Relaxed surfaces of Sc4Ge3 (I-43d)

Miller indices refer to the conventional cell with roughly a = 8.3 Å. A slab's termination, or an adsorbate's site, needn't be the most stable one. Unless it was free, the lattice is the bulk crystal's, which may come from another functional.

A (100) slab (18 Ge and 24 Sc atoms), relaxed in r2SCAN with the first 16 atoms held:
42
Lattice="8.2565 0 0 0 8.2565 0 0 0 27.2847" pbc="T T F"
Sc 4.691 4.691 11.578
Sc 3.566 7.694 11.578
Ge 4.128 2.064 12.048
Sc 6.755 1.502 12.517
Sc 1.502 2.627 12.517
Ge 1.032 0 13.08
Ge 7.224 4.128 13.08
Sc 1.502 5.63 13.642
Sc 6.755 6.755 13.642
Ge 4.128 6.192 14.112
Sc 3.566 0.562 14.582
Sc 4.691 3.566 14.582
Ge 6.192 1.032 15.144
Ge 2.064 3.096 15.144
Sc 0.562 0.562 15.706
Sc 7.694 3.566 15.706
Sc 7.304 3.628 7.699
Ge 8.2 6.039 7.958
Sc 2.522 5.726 8.506
Sc 5.652 6.591 8.548
Ge 4.809 4.007 8.661
Ge 3.314 8.255 8.833
Sc 2.598 2.561 9.585
Sc 5.512 1.49 9.656
Ge 8.154 2.175 9.86
Sc 0.551 7.835 10.18
Sc 7.776 4.793 10.533
Ge 6.242 7.246 11.035
Ge 2.103 5.175 11.054
Ge 8.255 6.19 16.108
Sc 2.565 5.647 16.57
Sc 5.69 6.736 16.569
Ge 3.25 0.013 17.376
Ge 5.003 4.113 17.377
Sc 5.721 1.392 17.857
Sc 2.531 2.736 17.854
Ge 8.254 2.062 18.125
Sc 7.456 4.716 18.642
Sc 0.797 7.665 18.64
Ge 1.759 5.117 19.21
Sc 4.127 6.191 19.184
Ge 6.496 7.264 19.211

A (321) slab (30 Ge and 40 Sc atoms), relaxed in r2SCAN with the first 29 atoms held:
70
Lattice="7.1503 0 0 -2.3834 17.836 0 0 0 27.1357" pbc="T T F"
Ge 0.596 13.218 11.336
Sc 4.442 5.676 11.563
Sc 3.25 14.594 11.563
Ge 4.171 2.707 11.888
Sc 0.867 7.238 11.863
Sc 3.25 9.381 11.963
Ge 1.788 16.721 12.44
Ge 0.596 1.752 12.991
Sc 2.059 4.053 12.967
Sc -0.325 15.114 13.066
Ge -0.596 5.415 13.267
Ge 0.596 9.874 13.267
Sc -1.409 12.103 13.267
Sc 2.166 12.103 13.267
Ge 2.979 6.848 13.543
Sc 5.634 8.224 13.769
Sc 4.442 17.142 13.769
Sc 3.25 0.868 14.07
Ge 4.171 14.173 14.095
Sc 5.634 3.011 14.169
Ge 4.171 10.351 14.646
Ge 0.596 13.218 15.198
Sc 2.059 15.519 15.173
Sc 2.059 8.744 15.272
Ge 2.979 3.504 15.474
Sc 0.974 5.733 15.474
Sc 4.549 5.733 15.474
Ge -0.596 16.881 15.474
Ge 5.363 0.478 15.75
Sc 5.709 2.373 7.849
Ge 3.118 14.407 8.613
Sc 4.209 16.857 8.614
Ge 5.145 4.903 8.713
Ge 4.112 0.429 8.784
Sc -0.165 6.899 9.009
Ge 0.622 1.619 9.117
Sc 3.402 7.127 9.061
Sc 3.09 3.165 9.431
Ge 1.625 9.104 9.496
Sc 2.216 12.022 9.485
Sc -1.632 13.628 9.735
Sc 1.032 15.77 9.771
Ge 1.76 5.33 10.217
Sc -0.332 3.685 10.772
Ge 5.342 8.081 10.779
Sc -0.394 10.343 10.803
Ge -1.711 16.155 10.931
Sc 2.164 0.597 11.054
Sc 5.737 0.656 11.071
Ge 4.233 11.772 11.115
Sc -0.31 10.733 15.942
Sc 0.842 1.835 15.98
Ge -0.71 7.877 16.288
Sc 3.278 12.352 16.289
Sc -1.503 14.457 16.339
Ge 6.504 4.05 16.83
Sc 4.473 2.395 17.357
Ge 2.855 6.748 17.441
Sc 4.287 9.22 17.373
Ge 1.873 10.563 17.713
Ge 2.914 14.958 17.696
Sc 0.992 17.061 17.704
Sc 4.782 17.106 17.78
Sc 1.79 4.171 17.992
Ge 5.448 11.778 17.962
Sc 0.725 13.158 18.133
Sc 0.895 8.229 18.289
Ge 2.102 1.49 18.426
Ge -0.648 15.354 18.963
Sc 4.535 13.763 19.344

A (211) slab (24 Ge and 32 Sc atoms), relaxed in r2SCAN with the first 22 atoms held:
56
Lattice="7.1503 0 0 0 11.6764 0 0 0 28.0751" pbc="T T F"
Ge 0.596 0.73 11.701
Ge 4.171 5.108 11.701
Sc 2.059 6.634 12.506
Ge 6.554 8.028 12.544
Ge 2.979 9.487 12.544
Sc 5.634 10.881 12.506
Ge 4.171 1.46 12.965
Ge 0.596 4.379 12.965
Sc 2.059 0 13.884
Sc 5.634 5.838 13.884
Sc 6.826 2.124 14.191
Sc 3.25 3.715 14.191
Sc 0.974 8.757 14.651
Sc 4.549 8.757 14.651
Ge 2.979 6.568 15.072
Ge 6.554 10.947 15.072
Sc 4.442 0.795 15.877
Ge 1.788 2.189 15.915
Ge 5.363 3.649 15.915
Sc 0.867 5.043 15.877
Ge 6.554 7.298 16.336
Ge 2.979 10.217 16.336
Sc 2.178 1.813 7.73
Sc 5.753 4.025 7.73
Sc 7.007 8.653 8.114
Sc 3.432 8.861 8.114
Ge 5.182 6.644 8.152
Ge 1.607 10.87 8.152
Ge 4.275 2.295 9.12
Ge 0.7 3.543 9.12
Sc 6.726 0.707 9.203
Sc 3.151 5.131 9.203
Ge 1.762 7.366 9.609
Ge 5.337 10.148 9.609
Sc 6.815 5.849 10.434
Sc 3.239 11.666 10.434
Sc 4.43 7.946 10.893
Sc 0.854 9.569 10.893
Sc 2.194 2.898 11.316
Sc 5.769 2.94 11.316
Sc 0.872 0.022 17.241
Sc 4.447 5.816 17.241
Sc 2.081 7.924 17.54
Sc 5.656 9.591 17.54
Sc 3.402 2.889 18.244
Sc 6.977 2.95 18.244
Ge 5.28 0.646 18.427
Ge 1.705 5.192 18.427
Sc 6.679 6.764 19.24
Sc 3.104 10.75 19.24
Ge 4.259 8.149 19.3
Ge 0.683 9.366 19.3
Ge 1.717 1.37 19.655
Ge 5.292 4.468 19.655
Sc 3.318 5.957 20.325
Sc 6.893 11.558 20.325

A (310) slab (24 Ge and 32 Sc atoms), relaxed in r2SCAN with the first 24 atoms held:
56
Lattice="8.2565 0 0 -4.1282 13.0546 0 0 0 24.6616" pbc="T T F"
Sc 3.566 6.172 10.329
Sc 1.502 12.699 10.329
Sc 3.566 2.967 10.446
Ge 1.032 4.569 10.387
Sc -2.627 9.494 10.446
Ge 6.192 2.285 10.714
Sc 0.562 7.239 10.684
Ge 4.128 12.076 10.714
Sc -1.502 12.343 11.396
Ge 3.096 8.486 11.693
Sc 6.755 4.628 11.99
Ge 2.064 1.632 12.672
Ge 4.128 4.895 12.672
Sc 0.562 9.732 12.701
Sc 7.694 0.95 12.939
Sc 5.63 7.477 12.939
Ge 1.032 12.402 12.998
Sc 1.502 4.272 13.057
Sc 3.566 10.799 13.057
Sc 4.691 2.017 13.295
Ge 0 6.854 13.325
Ge -2.064 10.117 13.325
Sc 2.627 7.121 14.007
Ge -1.032 3.264 14.304
Ge -0.181 2.376 7.476
Ge 1.906 12.077 7.547
Sc 4.507 7.153 7.614
Ge -2.932 9.825 7.644
Sc 1.795 4.379 7.828
Sc 5.452 1.692 7.863
Sc -0.624 11.53 7.94
Sc -0.624 8.355 8.045
Sc -3.792 12.584 7.989
Ge 4.399 4.38 8.063
Ge 1.855 7.234 8.093
Sc -1.314 4.444 8.801
Ge 2.914 0.811 8.961
Sc 2.581 9.809 9.037
Ge -2.049 6.859 9.966
Sc 0.528 1.899 10.089
Ge 0.039 10.121 10.114
Sc -1.51 12.492 14.635
Sc 4.555 4.494 15.333
Sc 1.553 2.321 15.447
Ge 2.242 9.374 15.444
Sc -0.549 5.535 15.519
Sc -0.488 8.76 15.481
Ge 4.099 12.855 15.538
Sc 1.436 11.965 15.682
Ge 5.422 7.143 15.909
Sc 4.89 10.06 15.921
Ge 4.105 1.576 15.99
Ge 2.004 5.03 16.022
Sc 6.653 1.821 16.389
Ge -0.944 10.997 16.739
Sc 2.999 7.278 16.99

A (431) slab (42 Ge and 56 Sc atoms), relaxed in r2SCAN with the first 42 atoms held:
98
Lattice="7.1503 0 0 2.3834 24.3064 0 0 0 28.1473" pbc="T T F"
Ge 4.171 1.519 11.921
Sc 4.442 4.505 11.866
Ge 4.171 10.634 11.921
Ge 6.554 21.969 12.123
Sc 0.867 6.033 12.308
Ge 7.746 12.036 12.326
Ge 5.363 15.075 12.326
Sc 3.358 17.295 12.528
Sc 6.933 17.295 12.528
Sc 3.25 8.159 12.601
Sc 4.442 20.312 12.601
Sc 3.25 13.386 12.676
Ge 0.596 0.467 12.933
Sc 2.059 2.761 13.117
Ge 6.554 4.09 13.54
Ge 8.938 19.282 13.54
Sc 9.209 22.267 13.486
Ge 1.788 15.425 13.743
Ge 2.979 5.492 13.945
Ge 7.746 8.531 13.945
Sc 5.634 23.796 13.927
Sc 2.166 10.751 14.148
Sc 5.741 10.751 14.148
Sc 5.634 1.615 14.22
Sc 6.826 13.768 14.22
Sc 5.634 6.842 14.295
Ge 5.363 18.23 14.552
Sc 6.826 20.524 14.737
Sc 4.442 15.723 15.105
Ge 4.171 12.737 15.16
Ge 4.171 21.852 15.16
Ge 4.171 8.881 15.362
Sc 8.017 17.252 15.546
Ge 2.979 1.987 15.564
Ge 7.746 23.255 15.564
Sc 0.974 4.207 15.767
Sc 4.549 4.207 15.767
Sc 2.059 7.224 15.84
Sc 3.25 19.377 15.84
Sc 0.867 0.298 15.915
Ge 7.746 11.686 16.172
Sc 2.059 13.98 16.356
Sc 5.704 1.552 7.865
Ge 7.871 20.036 8.105
Sc 8.965 22.46 8.33
Ge 6.49 23.844 8.631
Sc 6.984 17.537 8.724
Ge 6.439 14.815 8.827
Ge 5.133 3.99 8.959
Ge 0.617 0.694 9.067
Sc 3.102 19.151 9.121
Sc 6.973 5.947 9.433
Sc 5.8 21.256 9.39
Sc 3.084 2.197 9.515
Sc 3.387 6.178 9.511
Ge 3.046 13.412 9.801
Sc 4.263 15.806 9.933
Ge 1.59 8.085 10.131
Sc 2.166 10.976 10.334
Ge 1.824 17.203 10.38
Ge 1.754 4.277 10.5
Sc 5.527 12.716 10.613
Ge 5.335 18.583 10.597
Ge 3.054 21.556 10.579
Sc 6.814 2.596 10.898
Sc 8.056 14.666 10.93
Sc 4.548 23.804 10.896
Sc 8.12 23.863 10.925
Sc 8.041 19.938 11.096
Ge 5.336 6.967 11.306
Sc 6.718 9.238 11.541
Sc 6.837 9.144 16.682
Ge 6.438 6.269 16.776
Ge 6.526 15.34 16.844
Ge 6.51 2.412 16.97
Sc 3.249 10.701 17.175
Ge 7.733 19.817 17.173
Sc 4.482 0.723 17.336
Ge 2.998 16.623 17.327
Sc 5.645 12.77 17.397
Sc 5.775 21.876 17.38
Sc 5.607 18.086 17.529
Sc 2.433 21.937 17.488
Ge 2.859 5.039 17.821
Sc 4.282 7.501 17.975
Sc 1.792 2.433 18.139
Ge 4.495 24.036 18.335
Ge 1.857 8.807 18.458
Ge 4.131 20.09 18.542
Sc 0.891 6.422 18.801
Ge 5.43 10.004 18.79
Ge 2.842 13.118 18.831
Sc 2.098 18.574 18.872
Sc 4.64 15.184 18.986
Sc 8.123 15.19 19.01
Sc 7.837 11.329 19.109
Ge 6.454 13.502 20.157
Sc 4.505 11.824 20.356

A (310) slab (24 Ge and 32 Sc atoms), relaxed in r2SCAN with the first 25 atoms held:
56
Lattice="8.2565 0 0 -4.1282 13.0546 0 0 0 25.0467" pbc="T T F"
Ge -2.064 6.854 11.04
Ge 0 10.117 11.04
Sc 0.562 1.899 11.069
Sc 3.566 6.172 11.308
Sc 1.502 12.699 11.308
Sc 3.566 2.967 11.425
Ge 1.032 4.569 11.366
Sc -2.627 9.494 11.425
Ge 6.192 2.285 11.693
Sc 0.562 7.239 11.663
Ge 4.128 12.076 11.693
Sc -1.502 12.343 12.375
Ge 3.096 8.486 12.672
Sc 6.755 4.628 12.969
Ge 2.064 1.632 13.651
Ge 4.128 4.895 13.651
Sc 0.562 9.732 13.68
Sc 7.694 0.95 13.919
Sc 5.63 7.477 13.919
Sc 1.502 4.272 14.036
Sc 3.566 10.799 14.036
Ge 1.032 12.402 13.977
Sc 4.691 2.017 14.274
Ge 0 6.854 14.304
Ge -2.064 10.117 14.304
Ge -1.037 5.984 7.621
Sc 2.515 2.113 7.954
Ge -0.021 2.382 8.386
Sc 4.758 7.053 8.468
Ge 1.955 12.076 8.477
Sc 1.362 4.972 8.676
Ge -2.878 9.864 8.658
Ge 4.074 4.158 8.833
Sc -0.568 11.448 8.842
Sc 5.659 1.615 8.899
Sc -0.534 8.211 8.907
Sc -3.729 12.489 9.024
Ge 2.111 7.462 9.168
Sc 6.689 4.485 9.747
Ge 3.036 0.67 10.058
Sc 2.648 9.884 10.091
Sc 2.608 7.098 15.22
Ge 7.17 3.244 15.298
Sc -1.518 12.479 15.572
Sc 4.536 4.493 16.316
Sc -0.613 8.75 16.349
Ge 1.996 9.497 16.266
Sc 1.59 2.27 16.438
Sc -0.541 5.517 16.508
Sc 1.56 12.066 16.53
Ge 4.184 12.794 16.535
Ge 5.391 7.157 16.749
Sc 4.615 9.812 16.755
Ge 1.977 4.872 16.867
Ge 4.148 1.397 16.987
Sc 6.692 1.808 17.395

A (510) slab (42 Ge and 56 Sc atoms), relaxed in r2SCAN with the first 38 atoms held:
98
Lattice="8.2565 0 0 -4.1282 21.05 0 0 0 25.939" pbc="T T F"
Sc 2.627 8.758 10.909
Ge -3.096 16.597 10.945
Sc -3.566 19.283 10.909
Sc 6.755 3.386 10.982
Sc 4.691 13.911 10.982
Sc -0.562 15.014 11.203
Sc 1.502 11.703 11.498
Ge 0 9.108 11.553
Ge 2.064 14.371 11.553
Ge -1.032 20.645 11.755
Ge 6.192 5.87 11.957
Sc 5.63 8.537 12.012
Ge 4.128 11.132 11.957
Sc 3.566 5.226 12.308
Sc 0.562 6.329 12.528
Sc 2.627 16.854 12.528
Sc 0.562 0.957 12.601
Ge 1.032 3.643 12.565
Sc -1.502 11.482 12.601
Sc 3.566 2.06 12.822
Sc 1.502 19.799 13.117
Ge 6.192 1.417 13.172
Ge 0 17.204 13.172
Ge 3.096 7.691 13.374
Ge -2.064 13.966 13.577
Sc -2.627 16.633 13.631
Ge 4.128 19.228 13.577
Sc 3.566 13.322 13.927
Sc 6.755 3.9 14.148
Sc 0.562 14.425 14.148
Sc 0.562 9.054 14.22
Ge 1.032 11.739 14.184
Sc -1.502 19.579 14.22
Sc 3.566 10.157 14.441
Sc 5.63 6.845 14.737
Ge 4.128 4.25 14.791
Ge 6.192 9.513 14.791
Ge 3.096 15.787 14.994
Ge 5.438 0.362 7.542
Sc 7.725 2.047 7.638
Sc 4.703 2.908 7.816
Sc 2.968 8.273 7.948
Sc -1.565 13.701 7.858
Sc 0.519 18.75 7.863
Sc 3.547 19.873 8.12
Ge 4.14 14.147 8.222
Ge -2.087 19.217 8.333
Ge 6.99 4.456 8.387
Ge 0.063 15.85 8.437
Sc -2.558 16.616 8.37
Ge 2.034 10.626 8.664
Sc 1.586 13.362 8.868
Ge 5.418 8.517 9.03
Sc 2.648 0.615 9.229
Sc -0.521 10.125 9.183
Sc 4.581 11.229 9.267
Sc 2.623 16.317 9.352
Sc 4.775 5.805 9.486
Sc -0.581 6.851 9.647
Ge 2.118 6.357 9.714
Sc 1.481 3.722 9.796
Ge 0.059 1.035 9.949
Ge -1.062 12.537 10.121
Ge 4.063 3.012 10.326
Ge 2.055 18.811 10.284
Sc 5.636 0.435 10.382
Sc -0.573 18.199 10.739
Ge 0.043 6.207 15.11
Ge 1.991 1 15.158
Sc 1.534 3.679 15.224
Sc 7.677 0.312 15.407
Sc 4.548 1.464 15.71
Sc -1.583 12.184 15.689
Ge 1.129 19.842 15.816
Sc 0.471 17.034 15.933
Sc 2.732 6.556 16.043
Sc 3.618 18.273 16.204
Sc -2.611 14.997 16.282
Ge -2.062 17.603 16.298
Ge 2.188 9.071 16.698
Ge 4.103 12.558 16.665
Ge 6.895 2.534 16.758
Sc 1.506 11.684 16.778
Ge -0.02 14.212 16.876
Ge -0.834 10.175 17.128
Sc 4.815 9.422 17.286
Sc 2.467 14.774 17.307
Sc -0.756 4.935 17.365
Sc -0.113 7.732 17.442
Ge 5.4 6.708 17.54
Sc -1.152 19.963 17.495
Sc 4.36 4.055 17.606
Sc 1.211 1.956 17.88
Ge -3.782 20.361 17.863
Ge 1.78 4.763 17.961
Ge 1.362 18.56 18.011
Sc 6.138 0.219 18.194
Ge 3.773 1.449 18.373

A (510) slab (42 Ge and 56 Sc atoms), relaxed in r2SCAN with the first 36 atoms held:
98
Lattice="8.2565 0 0 -4.1282 21.05 0 0 0 26.0322" pbc="T T F"
Sc 5.63 10.157 10.945
Sc 3.566 6.845 11.241
Sc 0.562 2.577 11.534
Ge 1.032 5.262 11.498
Sc 0.562 7.948 11.462
Sc -1.502 13.102 11.534
Sc 2.627 18.473 11.462
Sc 3.566 3.68 11.755
Sc 5.63 0.368 12.051
Ge 6.192 3.036 12.105
Ge 0 18.824 12.105
Ge 3.096 9.311 12.308
Ge -2.064 15.585 12.51
Ge 4.128 20.848 12.51
Sc -2.627 18.253 12.565
Sc 3.566 14.941 12.86
Sc 6.755 5.52 13.081
Ge 1.032 13.359 13.117
Sc 0.562 16.044 13.081
Sc 2.627 0.148 13.154
Sc 0.562 10.673 13.154
Sc 3.566 11.776 13.374
Ge 4.128 5.87 13.725
Sc 5.63 8.465 13.67
Ge -2.064 11.132 13.725
Ge 3.096 17.407 13.927
Ge 2.064 2.631 14.129
Ge 0 7.894 14.129
Sc 1.502 5.299 14.184
Sc 7.694 1.988 14.479
Ge 5.16 0.405 14.737
Sc 4.691 3.091 14.7
Sc -1.502 13.616 14.7
Sc 2.627 8.244 14.773
Sc 0.562 18.769 14.773
Sc 3.566 19.872 14.994
Ge -1.006 6.198 7.613
Ge 2.043 12.596 7.737
Sc 0.987 15.071 7.802
Ge 0.247 17.641 7.801
Ge 5.447 10.107 8.16
Sc -0.482 11.842 8.182
Sc 4.787 7.343 8.318
Sc 4.639 12.639 8.315
Sc 2.518 2.429 8.431
Sc 2.738 18.095 8.428
Sc -0.515 8.565 8.634
Ge -0.018 2.74 8.815
Sc 1.381 5.355 8.785
Ge -1.376 14.251 8.914
Ge 2.143 7.885 8.962
Ge 4.086 4.544 9.055
Sc 5.672 2.048 9.434
Ge 2.069 20.487 9.402
Sc -0.466 19.71 9.546
Sc 2.663 10.398 9.587
Ge -3.037 18.26 9.714
Sc -3.64 20.959 9.848
Sc 6.707 5.005 9.913
Sc 4.655 15.544 10.039
Sc -0.662 16.65 10.122
Sc 1.577 13.343 10.422
Ge 2.027 16.029 10.366
Ge 0.067 10.731 10.529
Ge 3.076 1.14 10.63
Ge 6.179 7.493 10.934
Ge 4.142 12.735 10.943
Ge 4.144 14.021 15.32
Sc -2.646 16.563 15.308
Ge -2.068 19.246 15.412
Ge 7.213 4.512 15.617
Ge 0.042 16.007 15.714
Sc 1.579 13.367 15.806
Ge 2.031 10.693 15.882
Sc -0.661 10.068 16.116
Sc 4.661 11.17 16.189
Sc 2.627 0.693 16.311
Sc 4.628 5.78 16.377
Ge 5.228 8.464 16.543
Sc 2.612 16.324 16.64
Sc -0.45 7.004 16.688
Sc 1.594 3.601 16.807
Ge 2.082 6.211 16.855
Ge 0.062 1.116 17.225
Sc 5.698 0.374 17.31
Ge -1.38 12.485 17.329
Ge 2.04 18.845 17.352
Ge 4.151 2.801 17.466
Sc -0.574 18.128 17.555
Sc 6.692 3.263 17.822
Sc 2.741 8.621 17.807
Sc -3.614 19.285 17.842
Sc 4.636 14.094 17.937
Sc -0.475 14.878 18.06
Ge -2.808 16.67 18.15
Ge 0.254 9.092 18.439
Sc 0.992 11.653 18.433
Ge 2.044 14.149 18.501
